Relaxed crystal structures

Sb4Se3S3 (Pmc21), relaxed in HSE06+D3:
{"group": "Pmc2_1", "cell": {"a": 3.857, "b": 11.172, "c": 11.176}, "sites": [["Sb", "2a", 0, 0.087, 0], ["Sb", "2a", 0, 0.293, 0.3202], ["Sb", "2b", 0.5, 0.21, 0.6325], ["Sb", "2b", 0.5, 0.4221, 0.9479], ["Se", "2a", 0, 0.0468, 0.6966], ["Se", "2a", 0, 0.3817, 0.534], ["Se", "2b", 0.5, 0.1214, 0.4183], ["S", "2a", 0, 0.3101, 0.8503], ["S", "2b", 0.5, 0.1969, 0.0981], ["S", "2b", 0.5, 0.4465, 0.2641]]}

Ag2CdSiSeS3 (Cm), relaxed in HSE06+D3:
{"group": "Cm", "cell": {"a": 7.901, "b": 7.773, "c": 6.973, "beta": 123.93}, "sites": [["Ag", "4b", 0, 0.2311, 0], ["Cd", "2a", 0.4836, 0, 0.4869], ["Si", "2a", 0.9783, 0, 0.4831], ["Se", "2a", 0.3226, 0, 0.7284], ["S", "2a", 0.8689, 0, 0.6995], ["S", "4b", 0.3763, 0.2817, 0.2626]]}

Tl2SeS (Fmmm), relaxed in HSE06+D3:
{"group": "Fmmm", "cell": {"a": 6.859, "b": 11.069, "c": 10.946}, "sites": [["Tl", "8f", 0.25, 0.25, 0.25], ["Tl", "8g", 0.2452, 0, 0], ["Se", "8i", 0, 0, 0.3177], ["S", "8h", 0, 0.1731, 0]]}

Tl2SeS (Fmmm), relaxed in rev-vdW-DF2:
{"group": "Fmmm", "cell": {"a": 7.004, "b": 11.297, "c": 11.151}, "sites": [["Tl", "8f", 0.25, 0.25, 0.25], ["Tl", "8g", 0.2453, 0, 0], ["Se", "8i", 0, 0, 0.316], ["S", "8h", 0, 0.1739, 0]]}

BaPdS2 (Cmcm), relaxed in HSE06+D3:
{"group": "Cmcm", "cell": {"a": 6.688, "b": 10.477, "c": 5.547}, "sites": [["Ba", "4c", 0, 0.3505, 0.25], ["Pd", "4a", 0, 0, 0], ["S", "8g", 0.2381, 0.0979, 0.25]]}

CuGa2AsS2 (I-4m2), relaxed in HSE06+D3:
{"group": "I-4m2", "cell": {"a": 3.806, "c": 16.135}, "sites": [["Cu", "2a", 0, 0, 0], ["Ga", "4e", 0, 0, 0.3393], ["As", "2c", 0, 0.5, 0.25], ["S", "4f", 0, 0.5, 0.5794]]}

InS (Pnnm), relaxed in HSE06+D3:
{"group": "Pnnm", "cell": {"a": 4.361, "b": 10.617, "c": 3.918}, "sites": [["In", "4g", 0.1243, 0.119, 0], ["S", "4g", 0.0099, 0.652, 0]]}

Ag2CdSiSeS3 (Pmn21), relaxed in HSE06+D3:
{"group": "Pmn2_1", "cell": {"a": 7.581, "b": 7.003, "c": 6.666}, "sites": [["Ag", "4b", 0.275, 0.3311, 0.003], ["Cd", "2a", 0, 0.8578, 0.979], ["Si", "2a", 0, 0.1768, 0.4695], ["Se", "2a", 0, 0.1891, 0.8075], ["S", "2a", 0, 0.8956, 0.3569], ["S", "4b", 0.2271, 0.33, 0.3728]]}
